Relaxed structures: Al0.1875Ga0.8125N/Al0.5625Ga0.4375N on Al0.1875Ga0.8125N(0001)

Each layer is strained to the substrate's lattice, and an alloy is one quasirandom cell.

Bulk Al0.5625Ga0.4375N, strained in its (0001) plane (9 Al, 7 Ga and 16 N atoms), relaxed in r2SCAN+rVV10:
32
Lattice="6.334 0 0 -3.167 5.4854 0 0 0 10.0917" pbc="T T T"
N 1.587 0.951 0.632
N 4.748 0.953 0.693
N -0.003 3.621 0.666
N 3.17 3.618 0.657
Al 0.008 1.825 1.253
Al 3.159 1.827 1.256
Ga -1.585 4.577 1.27
Ga 1.586 4.567 1.27
N 0.038 1.848 3.159
N 3.128 1.852 3.155
N 1.586 4.529 3.223
N -1.586 4.571 3.234
Al 1.586 0.918 3.769
Ga 4.748 0.922 3.769
Al 3.169 3.649 3.788
Al -0.002 3.652 3.778
N 1.621 0.897 5.661
N 4.716 0.9 5.721
N -0.002 3.692 5.674
N 3.17 3.651 5.693
Ga 0.009 1.827 6.284
Al 3.159 1.829 6.279
Al -1.583 4.575 6.263
Al 1.584 4.566 6.263
N 0.036 1.807 8.232
N 3.128 1.807 8.175
N -1.584 4.617 8.169
N 1.583 4.573 8.157
Al 1.589 0.912 8.816
Ga 4.743 0.915 8.815
Ga -0.004 3.663 8.805
Ga 3.169 3.656 8.795

A superlattice of the two layers (20 Al, 28 Ga and 48 N atoms), relaxed in r2SCAN:
96
Lattice="6.334 0 0 -3.167 5.4854 0 0 0 30.577" pbc="T T T"
N 0 3.613 0.638
N 3.169 3.61 0.631
N 1.586 0.956 0.655
N 4.749 0.955 0.71
Al 0.007 1.828 1.267
Al 3.162 1.832 1.276
Ga -1.586 4.568 1.264
Ga 1.587 4.56 1.272
N 0.004 1.829 3.158
N 3.165 1.87 3.177
N 1.619 4.548 3.23
N -1.618 4.55 3.225
Ga 1.586 0.918 3.822
Ga 4.751 0.92 3.815
Al 3.168 3.65 3.827
Ga 0 3.651 3.83
N 3.168 3.654 5.73
N 1.584 0.915 5.779
N 4.751 0.916 5.775
N 0 3.654 5.787
Ga 0 1.825 6.42
Ga 3.168 1.833 6.41
Ga -1.589 4.568 6.411
Ga 1.591 4.569 6.408
N 0 1.826 8.378
N 3.168 1.828 8.368
N -1.585 4.573 8.376
N 1.586 4.573 8.374
Ga 1.586 0.917 9.021
Ga 4.749 0.916 9.021
Ga 0.001 3.657 9.013
Ga 3.167 3.654 9.015
N 1.586 0.953 10.992
N 4.748 0.953 10.992
N 0.001 3.619 10.975
N 3.167 3.616 10.97
Al 0 1.825 11.574
Al 3.167 1.828 11.584
Ga -1.586 4.572 11.59
Ga 1.586 4.572 11.592
N -0.001 1.824 13.466
N 3.168 1.866 13.486
N -1.618 4.553 13.549
N 1.618 4.554 13.553
Ga 1.584 0.922 14.144
Ga 4.75 0.924 14.147
Ga -0.001 3.646 14.143
Al 3.168 3.646 14.137
N 3.169 3.61 16.033
N 1.582 0.954 16.109
N 4.751 0.956 16.119
N -0.002 3.611 16.094
Al 0.002 1.826 16.706
Al 3.164 1.834 16.69
Ga -1.592 4.565 16.697
Ga 1.591 4.562 16.689
N 0.035 1.849 18.603
N 3.13 1.856 18.587
N 1.587 4.528 18.646
N -1.588 4.568 18.662
Al 1.587 0.918 19.203
Ga 4.745 0.92 19.211
Al -0.002 3.655 19.217
Al 3.168 3.651 19.228
N 1.621 0.898 21.095
N -0.002 3.696 21.112
N 3.168 3.654 21.132
N 4.715 0.9 21.161
Ga 0.009 1.829 21.724
Al 3.158 1.831 21.721
Al -1.584 4.578 21.708
Al 1.584 4.567 21.711
N 3.127 1.809 23.616
N -1.585 4.619 23.612
N 1.582 4.574 23.603
N 0.035 1.809 23.673
Ga 3.169 3.657 24.246
Al 1.588 0.915 24.261
Ga 4.742 0.917 24.262
Ga -0.005 3.665 24.255
N 1.586 0.953 26.167
N 4.748 0.956 26.23
N -0.004 3.623 26.207
N 3.17 3.62 26.201
Al 0.008 1.826 26.797
Al 3.158 1.826 26.801
Ga -1.584 4.582 26.817
Ga 1.584 4.572 26.815
N 0.039 1.846 28.698
N 3.128 1.846 28.697
N 1.584 4.534 28.768
N -1.584 4.577 28.783
Al 1.584 0.924 29.328
Ga 4.75 0.925 29.33
Al -0.001 3.648 29.324
Al 3.168 3.647 29.322

A superlattice of the two layers (19 Al, 29 Ga and 48 N atoms), relaxed in r2SCAN:
96
Lattice="6.334 0 0 -3.167 5.4854 0 0 0 30.577" pbc="T T T"
N 3.164 1.869 0.617
N 1.618 4.547 0.612
N -1.619 4.55 0.606
N 0.003 1.829 0.655
Al 3.168 3.657 1.238
Ga 1.591 0.906 1.257
Ga 4.743 0.908 1.251
Ga -0.001 3.666 1.257
N 3.168 3.659 3.145
N 1.586 0.911 3.209
N 4.748 0.912 3.205
N -0.001 3.661 3.212
Ga 0 1.827 3.836
Ga 3.167 1.836 3.83
Ga -1.591 4.568 3.839
Ga 1.591 4.568 3.836
N 0 1.826 5.794
N 3.167 1.83 5.787
N -1.586 4.573 5.8
N 1.587 4.573 5.798
Ga 1.585 0.918 6.441
Ga 4.749 0.918 6.441
Ga 0 3.656 6.431
Ga 3.167 3.654 6.437
N 1.586 0.954 8.413
N 4.748 0.954 8.413
N 0 3.618 8.392
N 3.167 3.615 8.389
Al 0 1.826 8.993
Al 3.167 1.829 9.006
Ga -1.586 4.57 9.007
Ga 1.586 4.571 9.009
N -0.001 1.827 10.887
N 3.167 1.869 10.909
N -1.618 4.551 10.963
N 1.618 4.551 10.967
Ga 1.584 0.919 11.554
Ga 4.75 0.921 11.559
Ga -0.001 3.65 11.563
Al 3.168 3.65 11.556
N 1.584 0.914 13.51
N 4.751 0.916 13.519
N -0.002 3.655 13.516
N 3.17 3.655 13.455
Ga 3.165 1.838 14.143
Ga -1.591 4.566 14.144
Ga 1.592 4.563 14.137
Ga 0.003 1.829 14.157
N 0.035 1.849 16.115
N 3.132 1.855 16.1
N 1.589 4.527 16.101
N -1.588 4.569 16.118
Al 1.587 0.911 16.685
Ga 4.747 0.913 16.692
Al -0.001 3.662 16.688
Al 3.169 3.658 16.701
N 1.621 0.894 18.574
N 4.716 0.897 18.64
N -0.001 3.699 18.584
N 3.169 3.657 18.606
Ga 0.01 1.829 19.199
Al 3.159 1.83 19.194
Al -1.583 4.577 19.185
Al 1.584 4.567 19.188
N 0.036 1.808 21.146
N 3.128 1.808 21.088
N -1.584 4.617 21.086
N 1.582 4.573 21.077
Al 1.589 0.913 21.734
Ga 4.743 0.916 21.737
Ga -0.004 3.663 21.728
Ga 3.17 3.656 21.715
N 1.586 0.952 23.641
N 4.749 0.954 23.705
N -0.003 3.62 23.678
N 3.17 3.618 23.667
Al 0.009 1.825 24.272
Al 3.158 1.827 24.271
Ga -1.585 4.578 24.285
Ga 1.586 4.568 24.283
N 0.038 1.847 26.176
N 3.127 1.851 26.168
N 1.586 4.529 26.231
N -1.586 4.572 26.246
Al 1.587 0.917 26.791
Ga 4.746 0.919 26.79
Al 3.168 3.65 26.801
Al -0.001 3.654 26.795
N 1.623 0.895 28.684
N 4.713 0.895 28.739
N 0 3.697 28.688
N 3.168 3.652 28.699
Ga 0.006 1.831 29.296
Al 3.162 1.835 29.301
Al -1.586 4.569 29.282
Al 1.587 4.561 29.292
